Trigonal SrZnGe2O6 from first principles

This crystal was derived from SrZnC2O6 (R-3; itself a constructed crystal) by replacing C by Ge.

We optimised the atoms and lattice with plane-wave HSE06 in our DFT code, keeping the symmetry. For comparison we relaxed it with r2SCAN (our DFT code), the machine-learned potential MACE-MPA-0 and r2SCAN+D3(BJ)-ATM (our DFT code).

Computing times, on virtual CPUs of a shared AMD EPYC server
Method | k-points | One run
HSE06 (our DFT code) | 6×6×6 | 39 s on 4 CPUs
HSE06 (VASP) | 3×3×3 | not given
r2SCAN (our DFT code) | 6×6×6 | 32 s on 1 CPU
r2SCAN+D3(BJ)-ATM (our DFT code) | 6×6×6 | 27 s on 1 CPU
DD-r2SCANH (VASP) | 4×4×4 | not given
HSE06+BSE (VASP) | 6×6×6 | not given
MACE-MPA-0 | n/a | under 1 s on 1 CPU
One run is the wall time to compute the 10-atom cell from scratch, at fixed geometry with those k-points, plus any analysis of its bands, orbitals and charges, which differs between methods. One run of DD-r2SCANH (VASP) leaves out the run for its permittivity. Semilocal runs correct the energies, forces and stresses of HSE06 (VASP) for a coarse k-mesh, and a single run's time leaves them out. The time of a method with +BSE in its name includes its semilocal bands and screening, but not the run whose gap it borrows.

An atom moved by 1.2 Å as the cell relaxed, so its bonds may not be those that it was built with.

{"space_group": "R-3 (No. 148, hexagonal axes)", "abc_angstrom": [5.042, 5.042, 17.998], "angles": [90, 90, 120], "sites": [["Ge", "6c", 0, 0, 0.174], ["O", "18f", 0.3408, 0.0337, 0.2238], ["Zn", "3b", 0, 0, 0.5], ["Sr", "3a", 0, 0, 0]]}

Sr has 2 Ge at 3.13 and 6 O at 2.53 Å; Zn has 6 O at 2.10 Å.

Property | HSE06 | r2SCAN | MACE-MPA-0 | r2SCAN+D3(BJ)-ATM
Band gap (eV) | 4.81 | 3.54 | n/a | 3.57
Formation energy (eV/atom) | −1.967 | −2.084 | −2.041 | −2.111
Volume per atom (Å³) | 13.21 | 13.24 | 13.68 | 13.15
Mean static permittivity | n/a | n/a | n/a | 9.7
Bulk modulus (GPa) | n/a | n/a | 106 | n/a
Harmonic-mean electron mass (m_e) | 0.379 | 0.379 | n/a | 0.380
Harmonic-mean hole mass (m_e) | 2.00 | 2.24 | n/a | 2.24

In HSE06 the gap is indirect; the conduction edge is mainly O s and Ge s. The hybrid DD-r2SCANH in the program VASP disagrees on the band gap, giving 6.49 eV. Excitons were added by the Bethe-Salpeter equation (HSE06+BSE, in VASP), on PBEsol bands moved rigidly to the gap of HSE06. The equation's k-mesh and limited bands can put its refractive index 5% off, or 10% near the absorption edge. HSE06's gap is often 1 to 3 eV too narrow in a wide-gap crystal, and about 1 eV in a thin film, which puts the excitons too low by as much, and an index up to 15% too high. In HSE06+BSE, the mean refractive index at 589 nm is 1.87.

At 0 K, PBEsol in our DFT code finds no imaginary vibration at the zone centre.